Relaxed structures from a DFT study of an adlayer of NO on Al/Co-terminated CoAl(110)

They can include metastable forms and reference structures, such as a clean host or a free molecule. Learned potentials proposed many of the starting structures, and made any amorphous part.

A slab (Al32Co32N12O12), relaxed in rev-vdW-DF2 with the first 32 atoms held:
88
Lattice="9.8332 0 0 -3.2777 9.2708 0 0 0 22.5" pbc="T T F"
Al 0 0 6
Co 2.458 0 6
Al 4.917 0 6
Co 7.375 0 6
Co -0.819 2.318 6
Al 1.639 2.318 6
Co 4.097 2.318 6
Al 6.555 2.318 6
Al -1.639 4.635 6
Co 0.819 4.635 6
Al 3.278 4.635 6
Co 5.736 4.635 6
Co -2.458 6.953 6
Al 0 6.953 6
Co 2.458 6.953 6
Al 4.917 6.953 6
Co 0.819 1.159 8.007
Al 3.278 1.159 8.007
Co 5.736 1.159 8.007
Al 8.194 1.159 8.007
Al 0 3.477 8.007
Co 2.458 3.477 8.007
Al 4.917 3.477 8.007
Co 7.375 3.477 8.007
Co -0.819 5.794 8.007
Al 1.639 5.794 8.007
Co 4.097 5.794 8.007
Al 6.555 5.794 8.007
Al -1.639 8.112 8.007
Co 0.819 8.112 8.007
Al 3.278 8.112 8.007
Co 5.736 8.112 8.007
Co 7.373 0.007 10.042
Al 9.814 0.006 9.959
Al 1.631 2.32 9.955
Co 4.082 2.312 10.028
Al 6.558 2.322 10.034
Al -1.629 4.636 10.035
Co 0.834 4.643 10.035
Al 3.279 4.643 9.96
Co 5.731 4.633 10.015
Co 7.372 6.944 10.004
Al 0.007 6.95 10.041
Al 4.907 6.964 9.962
Co -0.836 9.266 10.011
Co 9.012 2.32 10.052
Co 2.471 6.968 10.068
Al 1.636 9.262 10.062
Al 4.863 3.5 11.946
Al 6.52 5.799 11.934
Al -1.696 8.127 11.932
Co 0.804 1.156 12.03
Al 3.19 1.16 11.951
Al 0.069 3.465 11.969
Co 2.471 3.47 12.039
Al 1.71 5.758 11.996
Co 5.795 8.07 11.993
Co 5.657 1.191 12.11
Al 8.235 1.169 12.085
Co 4.124 5.796 12.052
Al 3.329 8.072 12.111
Co 7.386 3.475 12.198
Co -0.795 5.808 12.213
Co 0.766 8.057 12.263
N 6.798 0.322 13.225
N 4.334 1.235 13.466
N -1.117 3.365 13.482
N 6.036 3.45 13.455
N 0.505 5.544 13.505
N 7.661 5.839 13.471
N -0.612 8.201 13.504
N 1.971 7.689 13.573
N 5.902 8.031 13.648
N 0.814 1.177 13.685
N 2.507 3.453 13.694
N 4.187 5.763 13.706
O 7.71 0.94 13.957
O 4.469 1.186 14.662
O -1.162 3.429 14.68
O 6.085 3.361 14.657
O 0.438 5.567 14.707
O 7.684 5.752 14.671
O -0.596 8.144 14.708
O 0.814 1.184 14.845
O 1.897 7.631 14.767
O 6.017 7.955 14.801
O 2.537 3.445 14.856
O 4.236 5.737 14.868

A slab (Al32Co32N14O14), relaxed in rev-vdW-DF2 with the first 32 atoms held:
92
Lattice="9.8332 0 0 -3.2777 9.2708 0 0 0 22.5" pbc="T T F"
Al 0 0 6
Co 2.458 0 6
Al 4.917 0 6
Co 7.375 0 6
Co -0.819 2.318 6
Al 1.639 2.318 6
Co 4.097 2.318 6
Al 6.555 2.318 6
Al -1.639 4.635 6
Co 0.819 4.635 6
Al 3.278 4.635 6
Co 5.736 4.635 6
Co -2.458 6.953 6
Al 0 6.953 6
Co 2.458 6.953 6
Al 4.917 6.953 6
Co 0.819 1.159 8.007
Al 3.278 1.159 8.007
Co 5.736 1.159 8.007
Al 8.194 1.159 8.007
Al 0 3.477 8.007
Co 2.458 3.477 8.007
Al 4.917 3.477 8.007
Co 7.375 3.477 8.007
Co -0.819 5.794 8.007
Al 1.639 5.794 8.007
Co 4.097 5.794 8.007
Al 6.555 5.794 8.007
Al -1.639 8.112 8.007
Co 0.819 8.112 8.007
Al 3.278 8.112 8.007
Co 5.736 8.112 8.007
Al 0.037 0.017 9.995
Al 4.953 0.017 9.996
Co -0.821 2.339 10.017
Al 1.63 2.29 10.009
Co 4.096 2.339 10.017
Al 6.547 2.29 10.009
Co 0.816 4.613 10.031
Co 5.732 4.613 10.031
Al -1.645 4.655 9.984
Al 3.272 4.655 9.984
Al -0.016 6.933 10.012
Al 4.901 6.933 10.012
Co 2.433 6.962 10.04
Co 7.35 6.962 10.04
Co -0.785 9.249 10.059
Co 4.132 9.249 10.059
Al 3.359 1.202 11.927
Al 8.275 1.202 11.927
Al 0.028 3.46 12.03
Co 2.481 3.488 11.977
Al 4.945 3.46 12.03
Co 7.398 3.489 11.977
Al 1.453 5.83 11.987
Al 6.369 5.83 11.988
Al -1.545 8.025 11.955
Al 3.371 8.025 11.954
Co 0.976 8.265 12.147
Co 5.893 8.266 12.147
Co -1.01 5.654 12.183
Co 3.906 5.654 12.183
Co 0.919 1.075 12.447
Co 5.835 1.075 12.447
N 0.143 5.022 13.444
N 5.059 5.022 13.444
N -0.326 7.828 13.424
N 4.591 7.828 13.423
N 2.629 6.16 13.462
N 7.546 6.16 13.463
N -2.906 8.874 13.494
N 2.01 8.874 13.493
N 2.485 1.093 13.604
N 7.4 1.094 13.604
N 0.106 2.265 13.596
N 5.023 2.265 13.596
N 2.518 3.584 13.642
N 7.434 3.584 13.642
O -0.265 7.681 14.614
O 4.651 7.681 14.612
O 0.118 5.071 14.659
O 5.034 5.071 14.659
O 2.67 6.221 14.659
O 7.587 6.221 14.66
O -2.869 8.789 14.687
O 2.048 8.789 14.687
O 2.482 1.048 14.795
O 7.397 1.048 14.795
O 0.06 2.263 14.795
O 4.977 2.262 14.795
O 2.571 3.666 14.793
O 7.487 3.666 14.793

A slab (Al32Co32N14O14), relaxed in rev-vdW-DF2 with the first 32 atoms held:
92
Lattice="9.8332 0 0 -3.2777 9.2708 0 0 0 22.5" pbc="T T F"
Al 0 0 6
Co 2.458 0 6
Al 4.917 0 6
Co 7.375 0 6
Co -0.819 2.318 6
Al 1.639 2.318 6
Co 4.097 2.318 6
Al 6.555 2.318 6
Al -1.639 4.635 6
Co 0.819 4.635 6
Al 3.278 4.635 6
Co 5.736 4.635 6
Co -2.458 6.953 6
Al 0 6.953 6
Co 2.458 6.953 6
Al 4.917 6.953 6
Co 0.819 1.159 8.007
Al 3.278 1.159 8.007
Co 5.736 1.159 8.007
Al 8.194 1.159 8.007
Al 0 3.477 8.007
Co 2.458 3.477 8.007
Al 4.917 3.477 8.007
Co 7.375 3.477 8.007
Co -0.819 5.794 8.007
Al 1.639 5.794 8.007
Co 4.097 5.794 8.007
Al 6.555 5.794 8.007
Al -1.639 8.112 8.007
Co 0.819 8.112 8.007
Al 3.278 8.112 8.007
Co 5.736 8.112 8.007
Al 0.037 0.018 9.995
Al 4.953 0.018 9.996
Co -0.821 2.34 10.016
Al 1.63 2.29 10.008
Co 4.096 2.34 10.015
Al 6.547 2.29 10.008
Co 0.815 4.614 10.031
Co 5.732 4.614 10.031
Al -1.645 4.656 9.983
Al 3.271 4.656 9.983
Al -0.016 6.933 10.012
Al 4.901 6.933 10.012
Co 2.434 6.963 10.041
Co 7.35 6.964 10.041
Co -0.784 9.25 10.06
Co 4.132 9.25 10.06
Al 3.361 1.203 11.927
Al 8.277 1.203 11.927
Al 0.027 3.461 12.029
Co 2.479 3.489 11.975
Al 4.944 3.46 12.03
Co 7.396 3.49 11.975
Al 1.451 5.831 11.988
Al 6.367 5.831 11.989
Al -1.544 8.026 11.956
Al 3.373 8.025 11.956
Co 0.98 8.267 12.149
Co 5.896 8.268 12.148
Co -1.01 5.654 12.184
Co 3.906 5.653 12.184
Co 0.922 1.079 12.447
Co 5.838 1.078 12.449
N 0.143 5.028 13.445
N 5.059 5.027 13.445
N -0.322 7.834 13.425
N 4.596 7.834 13.425
N 2.629 6.163 13.462
N 7.546 6.163 13.462
N -2.9 8.878 13.493
N 2.016 8.877 13.494
N 2.488 1.1 13.604
N 7.405 1.1 13.605
N 0.105 2.269 13.596
N 5.022 2.268 13.596
N 2.516 3.588 13.64
N 7.434 3.588 13.64
O -0.262 7.687 14.614
O 4.655 7.687 14.614
O 0.119 5.077 14.661
O 5.035 5.076 14.66
O 2.67 6.226 14.659
O 7.587 6.225 14.659
O -2.863 8.793 14.687
O 2.053 8.791 14.688
O 2.486 1.055 14.795
O 7.403 1.055 14.796
O 0.06 2.265 14.796
O 4.976 2.265 14.796
O 2.569 3.67 14.791
O 7.487 3.67 14.791

A slab (Al32Co32N14O14), relaxed in rev-vdW-DF2 with the first 32 atoms held:
92
Lattice="9.8332 0 0 -3.2777 9.2708 0 0 0 22.5" pbc="T T F"
Al 0 0 6
Co 2.458 0 6
Al 4.917 0 6
Co 7.375 0 6
Co -0.819 2.318 6
Al 1.639 2.318 6
Co 4.097 2.318 6
Al 6.555 2.318 6
Al -1.639 4.635 6
Co 0.819 4.635 6
Al 3.278 4.635 6
Co 5.736 4.635 6
Co -2.458 6.953 6
Al 0 6.953 6
Co 2.458 6.953 6
Al 4.917 6.953 6
Co 0.819 1.159 8.007
Al 3.278 1.159 8.007
Co 5.736 1.159 8.007
Al 8.194 1.159 8.007
Al 0 3.477 8.007
Co 2.458 3.477 8.007
Al 4.917 3.477 8.007
Co 7.375 3.477 8.007
Co -0.819 5.794 8.007
Al 1.639 5.794 8.007
Co 4.097 5.794 8.007
Al 6.555 5.794 8.007
Al -1.639 8.112 8.007
Co 0.819 8.112 8.007
Al 3.278 8.112 8.007
Co 5.736 8.112 8.007
Al 0.008 0.023 9.992
Al 4.924 0.023 9.992
Co -0.828 2.35 10.044
Al 1.618 2.286 10.018
Al 6.535 2.286 10.018
Co 4.089 2.35 10.044
Co 0.83 4.603 10.042
Co 5.746 4.603 10.042
Al -1.616 4.669 10.015
Al 3.3 4.669 10.015
Al -0.01 6.931 9.99
Al 4.907 6.931 9.99
Co 2.446 6.971 10.02
Co 7.363 6.971 10.02
Co -0.81 9.252 10.024
Co 4.107 9.253 10.024
Al 3.301 1.167 11.923
Al 8.218 1.167 11.923
Al 1.61 5.788 11.921
Al 6.527 5.788 11.921
Al -1.639 8.106 11.915
Al 3.277 8.108 11.915
Co 2.467 3.485 11.98
Co 7.384 3.484 11.98
Al 0.007 3.473 12.103
Al 4.924 3.474 12.103
Co 0.823 8.11 12.072
Co 5.74 8.11 12.071
Co 0.799 1.026 12.374
Co 5.717 1.028 12.374
Co -0.807 5.904 12.356
Co 4.111 5.905 12.356
N -0.408 7.555 13.384
N 4.508 7.556 13.384
N -2.907 8.68 13.396
N 2.009 8.682 13.396
N 2.38 0.973 13.555
N 7.296 0.973 13.556
N 0.008 2.124 13.596
N 4.924 2.125 13.596
N -0.005 4.829 13.591
N 4.911 4.83 13.591
N 2.529 5.979 13.553
N 7.446 5.979 13.553
N 2.458 3.475 13.652
N 7.375 3.475 13.653
O -0.374 7.571 14.596
O 4.543 7.572 14.596
O -2.921 8.647 14.605
O 1.994 8.649 14.605
O 2.362 0.879 14.741
O 7.278 0.879 14.742
O 2.555 6.067 14.738
O 7.472 6.067 14.739
O -0.028 2.061 14.793
O 4.888 2.062 14.793
O 2.46 3.479 14.812
O 7.377 3.479 14.812
O 0.026 4.899 14.788
O 4.942 4.899 14.788

A slab (Al32Co32N14O14), relaxed in rev-vdW-DF2 with the first 32 atoms held:
92
Lattice="9.8332 0 0 -3.2777 9.2708 0 0 0 22.5" pbc="T T F"
Al 0 0 6
Co 2.458 0 6
Al 4.917 0 6
Co 7.375 0 6
Co -0.819 2.318 6
Al 1.639 2.318 6
Co 4.097 2.318 6
Al 6.555 2.318 6
Al -1.639 4.635 6
Co 0.819 4.635 6
Al 3.278 4.635 6
Co 5.736 4.635 6
Co -2.458 6.953 6
Al 0 6.953 6
Co 2.458 6.953 6
Al 4.917 6.953 6
Co 0.819 1.159 8.007
Al 3.278 1.159 8.007
Co 5.736 1.159 8.007
Al 8.194 1.159 8.007
Al 0 3.477 8.007
Co 2.458 3.477 8.007
Al 4.917 3.477 8.007
Co 7.375 3.477 8.007
Co -0.819 5.794 8.007
Al 1.639 5.794 8.007
Co 4.097 5.794 8.007
Al 6.555 5.794 8.007
Al -1.639 8.112 8.007
Co 0.819 8.112 8.007
Al 3.278 8.112 8.007
Co 5.736 8.112 8.007
Al 4.868 6.895 9.925
Al 0.011 0.009 9.963
Al 4.92 0.022 9.987
Co 7.399 0.006 10.03
Al 1.65 2.316 10.02
Al 6.566 2.282 10.025
Co 4.111 2.355 10.029
Co 0.829 4.629 10.031
Co 5.755 4.599 10.039
Al -1.623 4.662 10.016
Al 3.293 4.666 9.998
Al -0.053 6.948 10.012
Co 2.399 6.968 10.022
Co 2.461 0.004 10.064
Co -0.797 2.335 10.085
Co 7.341 6.974 10.066
Al 3.473 1.167 11.945
Al 1.571 5.809 11.946
Co 5.491 7.888 11.906
Al 3.161 8.149 11.882
Al 8.406 1.086 12.028
Co 7.395 3.453 12.001
Co 2.494 3.56 11.991
Al 6.532 5.74 11.97
Al 4.934 3.491 12.069
Al -0.027 3.59 12.075
Co 0.626 8.061 12.117
Al -1.795 8.21 12.056
Co 5.934 1.213 12.322
Co 1.069 1.442 12.313
Co 4.061 5.911 12.382
Co -0.875 5.997 12.506
N 6.549 9.214 12.759
N 2.058 8.682 13.326
N 4.8 7.352 13.432
N 2.494 1.05 13.544
N 4.896 2.128 13.545
N 7.312 0.991 13.574
N 0.141 2.362 13.626
N 4.955 4.784 13.579
N 0.06 4.875 13.638
N 7.437 5.977 13.647
N 2.555 6.092 13.56
N -0.178 7.422 13.554
N 7.43 3.46 13.673
N 2.544 3.575 13.661
O -2.619 8.525 13.768
O 1.985 8.742 14.545
O 4.784 7.479 14.61
O 2.476 0.95 14.728
O 4.906 2.06 14.75
O -0.216 7.532 14.733
O 7.259 0.892 14.76
O 0.159 2.228 14.813
O 7.413 3.444 14.831
O 2.554 3.561 14.817
O 4.98 4.825 14.781
O 0.125 4.9 14.837
O 7.418 6.009 14.836
O 2.555 6.191 14.75

A slab (Al32Co32N15O15), relaxed in rev-vdW-DF2 with the first 32 atoms held:
94
Lattice="9.8332 0 0 -3.2777 9.2708 0 0 0 22.5" pbc="T T F"
Al 0 0 6
Co 2.458 0 6
Al 4.917 0 6
Co 7.375 0 6
Co -0.819 2.318 6
Al 1.639 2.318 6
Co 4.097 2.318 6
Al 6.555 2.318 6
Al -1.639 4.635 6
Co 0.819 4.635 6
Al 3.278 4.635 6
Co 5.736 4.635 6
Co -2.458 6.953 6
Al 0 6.953 6
Co 2.458 6.953 6
Al 4.917 6.953 6
Co 0.819 1.159 8.007
Al 3.278 1.159 8.007
Co 5.736 1.159 8.007
Al 8.194 1.159 8.007
Al 0 3.477 8.007
Co 2.458 3.477 8.007
Al 4.917 3.477 8.007
Co 7.375 3.477 8.007
Co -0.819 5.794 8.007
Al 1.639 5.794 8.007
Co 4.097 5.794 8.007
Al 6.555 5.794 8.007
Al -1.639 8.112 8.007
Co 0.819 8.112 8.007
Al 3.278 8.112 8.007
Co 5.736 8.112 8.007
Al 4.92 0.014 10.044
Al 1.632 2.312 10.009
Co 4.077 2.329 10.016
Al 6.541 2.297 9.96
Co 9.004 2.311 10.003
Al -1.623 4.638 9.979
Co 5.746 4.625 9.999
Al 3.268 4.658 9.999
Al 4.91 6.938 9.986
Co -2.436 6.954 10.035
Al -3.261 9.27 9.975
Co 4.092 9.252 10.03
Co 0.827 4.645 10.072
Al 0.006 6.957 10.058
Co 2.449 6.981 10.092
Co -0.803 9.26 10.075
Al 8.178 1.124 11.938
Al 0.015 3.356 11.928
Al 4.905 3.506 11.895
Al 6.546 5.8 11.934
Al 3.205 1.251 11.966
Co 7.35 3.431 12.029
Al 1.619 5.869 12.01
Al -1.61 8.025 12.04
Co 5.786 8.1 11.982
Co 2.46 3.549 12.141
Al 3.406 8.122 12.083
Co 0.755 1.033 12.177
Co 5.807 1.262 12.18
Co 4.136 5.777 12.168
Co -0.969 5.501 12.281
Co 1.006 8.365 12.354
N 6.199 2.782 13.325
N 4.425 0.824 13.432
N 9.292 1.525 13.441
N 3.721 3.253 13.431
N -1.391 4.031 13.388
N 5.435 5.376 13.442
N 7.015 0.362 13.472
N 1.911 0.962 13.534
N 1.181 3.54 13.46
N 0.423 5.866 13.5
N -2.109 6.462 13.49
N 2.968 5.806 13.552
N 5.781 8.106 13.646
N -0.426 8.159 13.569
N 2.237 7.841 13.661
O 6.19 2.812 14.525
O 4.455 0.878 14.636
O -0.545 1.579 14.641
O 3.727 3.251 14.623
O -1.381 3.974 14.584
O 5.44 5.279 14.637
O 7.004 0.509 14.672
O 1.905 1.113 14.711
O 1.196 3.465 14.65
O 2.999 5.606 14.723
O 0.404 5.874 14.69
O -2.106 6.386 14.691
O 2.179 7.936 14.845
O -0.404 8.091 14.757
O 5.777 8.136 14.799

A slab (Al32Co32N15O15), relaxed in rev-vdW-DF2 with the first 32 atoms held:
94
Lattice="9.8332 0 0 -3.2777 9.2708 0 0 0 22.5" pbc="T T F"
Al 0 0 6
Co 2.458 0 6
Al 4.917 0 6
Co 7.375 0 6
Co -0.819 2.318 6
Al 1.639 2.318 6
Co 4.097 2.318 6
Al 6.555 2.318 6
Al -1.639 4.635 6
Co 0.819 4.635 6
Al 3.278 4.635 6
Co 5.736 4.635 6
Co -2.458 6.953 6
Al 0 6.953 6
Co 2.458 6.953 6
Al 4.917 6.953 6
Co 0.819 1.159 8.007
Al 3.278 1.159 8.007
Co 5.736 1.159 8.007
Al 8.194 1.159 8.007
Al 0 3.477 8.007
Co 2.458 3.477 8.007
Al 4.917 3.477 8.007
Co 7.375 3.477 8.007
Co -0.819 5.794 8.007
Al 1.639 5.794 8.007
Co 4.097 5.794 8.007
Al 6.555 5.794 8.007
Al -1.639 8.112 8.007
Co 0.819 8.112 8.007
Al 3.278 8.112 8.007
Co 5.736 8.112 8.007
Al 4.917 6.953 9.947
Al 4.907 0.009 10.011
Co 7.363 0.001 10.036
Al 1.64 2.318 10.014
Co 4.097 2.339 10.04
Al 6.555 2.317 9.971
Co 9.015 2.298 10.037
Al -1.628 4.628 10.009
Al 3.265 4.636 9.981
Co 5.749 4.634 10.039
Co -2.445 6.936 10.031
Co 2.445 6.971 10.029
Al -3.264 9.27 9.98
Co 2.468 0.003 10.062
Co 0.811 4.632 10.061
Al 0 6.954 10.054
Al 8.158 1.088 11.989
Al 3.202 1.282 11.967
Al 0.075 3.353 11.964
Al 4.955 3.548 11.996
Co 4.038 5.849 11.966
Al 6.492 5.805 12.025
Al 1.62 5.878 11.969
Al -1.619 8.028 11.975
Al 3.345 8.101 12.025
Co 5.794 8.057 11.966
Co 5.759 1.225 12.116
Co 7.358 3.411 12.109
Co 0.742 1.024 12.208
Co 2.535 3.609 12.208
Co -0.92 5.528 12.287
Co 0.927 8.38 12.288
N 4.476 0.715 13.399
N 6.544 2.335 13.384
N -1.206 3.932 13.395
N 1.962 1.046 13.52
N 9.299 1.411 13.496
N 3.807 3.228 13.5
N 1.309 3.586 13.517
N 5.962 4.68 13.536
N 0.508 5.806 13.512
N -2.102 6.297 13.527
N 2.109 7.626 13.532
N -0.5 8.106 13.515
N 3.856 9.256 13.524
N 3.843 5.876 13.629
N 5.968 8.025 13.629
O 4.509 0.747 14.605
O 6.544 2.333 14.572
O -1.237 3.899 14.601
O 7.061 0.057 14.718
O 1.98 1.146 14.704
O 9.314 1.461 14.694
O 3.788 3.177 14.698
O 1.287 3.486 14.701
O 6.038 4.612 14.729
O 0.459 5.855 14.702
O -2.057 6.246 14.723
O 2.065 7.681 14.726
O -0.452 8.056 14.705
O 3.745 5.822 14.781
O 6.054 8.073 14.782

A slab (Al32Co32N15O15), relaxed in rev-vdW-DF2 with the first 32 atoms held:
94
Lattice="9.8332 0 0 -3.2777 9.2708 0 0 0 22.5" pbc="T T F"
Al 0 0 6
Co 2.458 0 6
Al 4.917 0 6
Co 7.375 0 6
Co -0.819 2.318 6
Al 1.639 2.318 6
Co 4.097 2.318 6
Al 6.555 2.318 6
Al -1.639 4.635 6
Co 0.819 4.635 6
Al 3.278 4.635 6
Co 5.736 4.635 6
Co -2.458 6.953 6
Al 0 6.953 6
Co 2.458 6.953 6
Al 4.917 6.953 6
Co 0.819 1.159 8.007
Al 3.278 1.159 8.007
Co 5.736 1.159 8.007
Al 8.194 1.159 8.007
Al 0 3.477 8.007
Co 2.458 3.477 8.007
Al 4.917 3.477 8.007
Co 7.375 3.477 8.007
Co -0.819 5.794 8.007
Al 1.639 5.794 8.007
Co 4.097 5.794 8.007
Al 6.555 5.794 8.007
Al -1.639 8.112 8.007
Co 0.819 8.112 8.007
Al 3.278 8.112 8.007
Co 5.736 8.112 8.007
Al 0.024 0 10.031
Al 4.916 0.003 10.015
Al 1.661 2.324 10.035
Co 4.115 2.3 10.042
Al 6.574 2.311 10.001
Co 0.804 4.627 10.015
Al 3.265 4.614 9.962
Co 5.717 4.639 10.008
Al 8.176 4.628 9.972
Co 2.441 6.946 10.004
Al -0.015 6.97 9.978
Al 4.905 6.964 9.99
Co 7.358 6.968 10.036
Co 2.465 0.019 10.108
Co 7.392 0.013 10.084
Co -0.786 2.316 10.051
Al 4.941 3.492 11.935
Al 1.593 5.756 11.937
Al 3.109 8.124 11.908
Al 3.482 1.126 12.05
Al 8.417 1.135 11.986
Al -0.053 3.593 12.024
Co -0.88 5.819 11.974
Co 4.007 5.779 12.039
Al 6.546 5.779 11.951
Al -1.757 8.1 12.036
Co 7.341 3.465 12.088
Co 2.499 3.563 12.17
Co 0.674 7.96 12.219
Co 6.038 1.34 12.301
Co 1.043 1.404 12.309
Co 5.429 7.863 12.325
N 3.823 4.407 13.326
N 2.427 2.13 13.444
N 7.346 2.187 13.433
N 1.227 4.37 13.445
N 6.425 4.506 13.399
N 4.245 6.915 13.43
N 8.594 0.006 13.528
N 4.833 2.127 13.467
N -0.069 2.361 13.526
N 1.5 6.873 13.484
N 6.749 7.076 13.502
N 2.818 9.113 13.487
N -0.93 5.713 13.633
N 0.191 9.024 13.564
N -2.062 9.229 13.558
O 3.832 4.425 14.531
O 2.445 2.172 14.644
O 7.347 2.201 14.631
O 1.33 4.371 14.649
O 6.373 4.466 14.605
O 4.16 6.922 14.618
O 8.592 0.021 14.715
O 4.846 2.176 14.666
O -0.05 2.348 14.723
O 1.549 6.885 14.678
O 6.698 7.058 14.705
O 0.302 9.044 14.749
O 2.748 9.118 14.678
O -2.15 9.247 14.746
O -0.939 5.652 14.785

A slab (Al32Co32N16O16), relaxed in rev-vdW-DF2 with the first 32 atoms held:
96
Lattice="9.8332 0 0 -3.2777 9.2708 0 0 0 22.5" pbc="T T F"
Al 0 0 6
Co 2.458 0 6
Al 4.917 0 6
Co 7.375 0 6
Co -0.819 2.318 6
Al 1.639 2.318 6
Co 4.097 2.318 6
Al 6.555 2.318 6
Al -1.639 4.635 6
Co 0.819 4.635 6
Al 3.278 4.635 6
Co 5.736 4.635 6
Co -2.458 6.953 6
Al 0 6.953 6
Co 2.458 6.953 6
Al 4.917 6.953 6
Co 0.819 1.159 8.007
Al 3.278 1.159 8.007
Co 5.736 1.159 8.007
Al 8.194 1.159 8.007
Al 0 3.477 8.007
Co 2.458 3.477 8.007
Al 4.917 3.477 8.007
Co 7.375 3.477 8.007
Co -0.819 5.794 8.007
Al 1.639 5.794 8.007
Co 4.097 5.794 8.007
Al 6.555 5.794 8.007
Al -1.639 8.112 8.007
Co 0.819 8.112 8.007
Al 3.278 8.112 8.007
Co 5.736 8.112 8.007
Co -0.812 2.324 10.041
Al 1.645 2.314 10.006
Co 4.104 2.324 10.041
Al 6.561 2.314 10.006
Al -1.636 4.633 9.996
Co 0.816 4.627 10.041
Al 3.28 4.633 9.996
Co 5.732 4.627 10.041
Al 0.006 6.949 10.006
Al 4.922 6.949 10.006
Co -2.451 6.96 10.041
Co 2.465 6.96 10.041
Al -3.275 9.269 9.996
Co -0.823 9.262 10.041
Al 1.641 9.269 9.996
Co 4.093 9.262 10.041
Al 3.23 1.192 11.935
Al 8.147 1.192 11.935
Al 1.591 5.828 11.935
Al 6.508 5.828 11.935
Al 0.088 3.415 11.996
Al 5.004 3.415 11.996
Al -1.551 8.05 11.996
Al 3.365 8.05 11.996
Co 0.718 1.025 12.184
Co 5.635 1.025 12.185
Co 2.551 3.617 12.185
Co 7.467 3.617 12.185
Co -0.921 5.66 12.184
Co 3.996 5.66 12.185
Co 0.912 8.252 12.185
Co 5.829 8.252 12.185
N 2.145 1.96 13.327
N 7.062 1.96 13.327
N 0.506 6.595 13.327
N 5.423 6.595 13.327
N -0.337 1.972 13.414
N 4.58 1.972 13.415
N -1.108 4.26 13.426
N 1.307 4.296 13.415
N 3.808 4.26 13.426
N 6.223 4.295 13.415
N -1.975 6.607 13.415
N 2.941 6.607 13.415
N -2.747 8.896 13.426
N -0.332 8.931 13.415
N 2.17 8.896 13.427
N 4.584 8.931 13.415
O 2.131 1.969 14.534
O 7.048 1.969 14.534
O 0.493 6.604 14.535
O 5.41 6.604 14.535
O -0.359 1.926 14.612
O 4.558 1.926 14.612
O -1.098 4.253 14.622
O 1.342 4.332 14.612
O 3.818 4.253 14.622
O 6.259 4.332 14.612
O -1.997 6.561 14.612
O 2.919 6.561 14.612
O -2.737 8.889 14.622
O 2.18 8.889 14.622
O -0.296 8.967 14.612
O 4.62 8.967 14.612

A slab (Al32Co32N16O16), relaxed in rev-vdW-DF2 with the first 32 atoms held:
96
Lattice="9.8332 0 0 -3.2777 9.2708 0 0 0 22.5" pbc="T T F"
Al 0 0 6
Co 2.458 0 6
Al 4.917 0 6
Co 7.375 0 6
Co -0.819 2.318 6
Al 1.639 2.318 6
Co 4.097 2.318 6
Al 6.555 2.318 6
Al -1.639 4.635 6
Co 0.819 4.635 6
Al 3.278 4.635 6
Co 5.736 4.635 6
Co -2.458 6.953 6
Al 0 6.953 6
Co 2.458 6.953 6
Al 4.917 6.953 6
Co 0.819 1.159 8.007
Al 3.278 1.159 8.007
Co 5.736 1.159 8.007
Al 8.194 1.159 8.007
Al 0 3.477 8.007
Co 2.458 3.477 8.007
Al 4.917 3.477 8.007
Co 7.375 3.477 8.007
Co -0.819 5.794 8.007
Al 1.639 5.794 8.007
Co 4.097 5.794 8.007
Al 6.555 5.794 8.007
Al -1.639 8.112 8.007
Co 0.819 8.112 8.007
Al 3.278 8.112 8.007
Co 5.736 8.112 8.007
Al -0.001 0 9.949
Al 4.916 0 9.948
Co 2.458 -0.001 10.028
Co 7.375 -0.001 10.028
Al 1.61 2.325 9.994
Co 4.062 2.319 10.046
Al 6.527 2.325 9.994
Co 8.979 2.319 10.047
Al -1.639 4.636 10.007
Al 3.277 4.636 10.007
Al 0.028 6.946 9.995
Al 4.944 6.946 9.995
Co -2.424 6.952 10.047
Co 2.492 6.952 10.048
Co 0.819 4.637 10.116
Co 5.736 4.636 10.117
Al 3.22 1.115 11.984
Al 8.136 1.116 11.984
Al -0.234 3.491 11.998
Al 4.683 3.491 11.998
Al 1.874 5.78 12
Al 6.791 5.78 12
Al -1.583 8.156 11.985
Al 3.333 8.157 11.985
Co 0.707 1.127 12.086
Co 5.624 1.126 12.085
Co 0.928 8.149 12.089
Co 5.845 8.148 12.089
Co 7.068 3.25 12.292
Co 2.151 3.251 12.292
Co -0.51 6.021 12.294
Co 4.407 6.021 12.294
N 5.979 2.313 13.45
N 0.596 6.945 13.449
N 5.512 6.945 13.45
N -3.264 9.266 13.372
N 1.653 9.266 13.371
N 1.063 2.313 13.45
N 3.482 2.369 13.482
N 8.399 2.368 13.482
N -0.397 4.601 13.536
N 4.519 4.6 13.536
N 2.048 4.665 13.535
N 6.964 4.665 13.535
N -1.827 6.899 13.484
N 3.09 6.9 13.484
N -0.805 9.262 13.464
N 4.112 9.262 13.464
O 1.011 2.308 14.637
O 5.928 2.308 14.637
O 0.647 6.953 14.637
O 5.564 6.953 14.637
O -3.262 9.264 14.559
O 1.654 9.264 14.558
O 3.464 2.36 14.683
O 8.381 2.359 14.683
O -0.441 4.605 14.725
O 4.476 4.605 14.726
O 2.09 4.66 14.724
O 7.008 4.66 14.724
O -1.809 6.909 14.685
O 3.108 6.909 14.685
O -0.8 9.261 14.667
O 4.117 9.259 14.668
